Relaxed structures: F-43m BN(110) on P4/nmm WO3(001)

6 cells of BN(110) on 2 of WO3(001), with [1-10] along [110]; the film is strained by +3.9% and −2.1% in the plane and −0.5% along its normal. The learned potential PET-MAD placed the film on the substrate, for up to three pairs of terminations. DFT then relaxed up to 6 Å on each side of the interface, with the rest of the substrate held and the rest of the film rigid, and the same atoms of each slab alone.

The interface (B66N66O72W24), relaxed in r2SCAN+rVV10:
228
Lattice="5.3025 5.3025 0 -5.3025 5.3025 0 0 0 51.2" pbc="T T F"
O 0 2.65 6.847
O 0 7.953 6.847
W 0.006 2.653 8.532
W 0.006 7.955 8.532
O -3.957 4.006 8.797
O -1.36 3.998 8.797
O 1.346 4.006 8.797
O 3.942 3.998 8.797
O -3.952 6.601 8.807
O -1.353 6.601 8.809
O 1.351 6.601 8.807
O 3.949 6.601 8.809
W -2.647 5.304 9.223
W 2.656 5.304 9.223
O -0.003 2.655 10.855
O -2.65 5.3 10.941
O 2.653 5.3 10.941
O -0.003 7.958 10.855
W 0 2.651 12.61
W 0 7.954 12.61
O -1.326 1.326 12.866
O 1.326 1.326 12.866
O -3.977 3.977 12.866
O -1.326 3.977 12.866
O 1.326 3.977 12.866
O 3.977 3.977 12.866
O -1.326 6.628 12.866
O 1.326 6.628 12.866
W -2.651 5.303 13.123
W 2.651 5.303 13.123
O 0 2.651 14.777
O 0 7.954 14.777
O -2.651 5.303 14.876
O 2.651 5.303 14.876
W 0 2.651 16.53
W 0 7.954 16.53
O -1.326 1.326 16.787
O 1.326 1.326 16.787
O -3.977 3.977 16.787
O -1.326 3.977 16.787
O 1.326 3.977 16.787
O 3.977 3.977 16.787
O -1.326 6.628 16.787
O 1.326 6.628 16.787
W -2.651 5.303 17.043
W 2.651 5.303 17.043
O 0 2.651 18.697
O 0 7.954 18.697
O -2.651 5.303 18.796
O 2.651 5.303 18.796
W 0 2.651 20.45
W 0 7.954 20.45
O -1.326 1.326 20.707
O 1.326 1.326 20.707
O -3.977 3.977 20.707
O -1.326 3.977 20.707
O 1.326 3.977 20.707
O 3.977 3.977 20.707
O -1.326 6.628 20.707
O 1.326 6.628 20.707
W -2.651 5.303 20.963
W 2.651 5.303 20.963
O 0 2.651 22.618
O 0 7.954 22.618
O -2.651 5.303 22.717
O 2.651 5.303 22.717
W 0 2.651 24.371
W 0 7.954 24.371
O -1.326 1.326 24.627
O 1.326 1.326 24.627
O -3.977 3.977 24.627
O -1.326 3.977 24.627
O 1.326 3.977 24.627
O 3.977 3.977 24.627
O -1.326 6.628 24.627
O 1.326 6.628 24.627
W -2.656 5.293 24.897
W 2.661 5.307 24.897
O -0.184 2.546 26.547
O 0.105 8.135 26.547
O -2.648 5.266 26.662
O 2.687 5.299 26.662
W -0.085 2.514 28.268
W 0.137 8.037 28.267
O 1.252 3.915 28.434
O -1.266 6.702 28.434
O 1.293 1.341 28.546
O 1.306 6.656 28.545
O -1.294 3.97 28.724
O -1.316 9.249 28.725
O -3.96 4.023 28.769
W 2.564 5.149 28.823
W -2.5 5.389 28.822
O 3.927 6.612 28.769
O 2.261 5.11 30.531
O -2.463 5.691 30.53
N 0.078 5.231 31.823
B 1.535 5.576 31.85
N -4.394 6.117 31.845
B -2.93 6.418 31.847
N -2.581 7.875 31.818
N -0.814 9.629 31.847
N -1.677 3.462 31.855
N 1.83 7.042 31.854
B -1.218 8.26 32.044
B -2.099 2.106 32.059
B -0.308 3.867 32.05
B 0.543 10.047 32.051
B 0.242 1.525 33.012
N 0.497 3.047 33.034
B 2.022 3.29 33.006
N -3.936 3.938 33.036
B -2.414 4.192 33.031
B 3.763 5.063 33.026
N -2.174 5.702 33.048
B -0.641 5.932 33.008
N 4.014 6.586 33.041
N -0.401 7.456 33.031
B 1.12 7.712 33.019
N 2.253 4.823 33.05
N -1.736 3.51 34.35
N 0.032 5.272 34.342
B 1.577 5.493 34.332
N -4.399 6.158 34.344
B -2.847 6.373 34.331
N 1.791 7.044 34.346
N -2.623 7.918 34.341
N -0.861 9.692 34.347
B -0.192 3.736 34.355
B 3.329 7.273 34.36
B -1.086 8.147 34.356
B 0.68 9.921 34.358
N -1.295 1.294 35.604
B 0.252 1.515 35.604
N 0.473 3.062 35.604
B 2.019 3.283 35.604
N -3.946 3.946 35.604
B -2.4 4.166 35.604
N 2.24 4.829 35.604
B 3.787 5.05 35.604
N -2.179 5.713 35.604
B -0.632 5.934 35.604
N -0.411 7.481 35.604
B 1.135 7.701 35.604
B -1.958 1.957 36.875
N -1.737 3.504 36.875
B -0.19 3.724 36.875
B -4.609 4.608 36.875
N 0.031 5.271 36.875
B 1.577 5.492 36.875
N -4.388 6.155 36.875
B -2.841 6.376 36.875
N 1.798 7.039 36.875
N -2.62 7.922 36.875
B -1.074 8.143 36.875
N -0.853 9.69 36.875
N -1.295 1.294 38.145
B 0.252 1.515 38.145
N 0.473 3.062 38.145
B 2.019 3.283 38.145
N -3.946 3.946 38.145
B -2.4 4.166 38.145
N 2.24 4.829 38.145
B 3.787 5.05 38.145
N -2.179 5.713 38.145
B -0.632 5.934 38.145
N -0.411 7.481 38.145
B 1.135 7.701 38.145
B -1.958 1.957 39.415
N -1.737 3.504 39.415
B -0.19 3.724 39.415
B -4.609 4.608 39.415
N 0.031 5.271 39.415
B 1.577 5.492 39.415
N -4.388 6.155 39.415
B -2.841 6.376 39.415
N 1.798 7.039 39.415
N -2.62 7.922 39.415
B -1.074 8.143 39.415
N -0.853 9.69 39.415
N -1.295 1.294 40.685
B 0.252 1.515 40.685
N 0.473 3.062 40.685
B 2.019 3.283 40.685
N -3.946 3.946 40.685
B -2.4 4.166 40.685
N 2.24 4.829 40.685
B 3.787 5.05 40.685
N -2.179 5.713 40.685
B -0.632 5.934 40.685
N -0.411 7.481 40.685
B 1.135 7.701 40.685
B -1.961 1.962 41.926
N -1.738 3.505 41.941
B -0.193 3.729 41.926
B -4.612 4.613 41.926
N 0.03 5.272 41.941
B 1.574 5.497 41.926
N -4.389 6.156 41.941
B -2.845 6.381 41.926
N 1.797 7.04 41.941
N -2.622 7.924 41.941
B -1.077 8.148 41.926
N -0.854 9.691 41.941
N -1.275 1.276 43.256
B 0.248 1.521 43.27
N 0.493 3.043 43.256
B 2.015 3.288 43.27
N -3.926 3.927 43.256
B -2.403 4.172 43.27
N 2.26 4.811 43.256
B 3.783 5.056 43.27
N -2.158 5.694 43.256
B -0.636 5.94 43.27
N -0.391 7.462 43.256
B 1.132 7.707 43.27
B -2.092 2.092 44.238
B -0.324 3.86 44.238
B -4.743 4.743 44.238
B 1.443 5.627 44.238
B -2.976 6.511 44.238
B -1.208 8.278 44.238
N -1.689 3.458 44.454
N 0.079 5.225 44.454
N -4.34 6.109 44.454
N 1.846 6.993 44.454
N -2.572 7.876 44.454
N -0.805 9.644 44.454
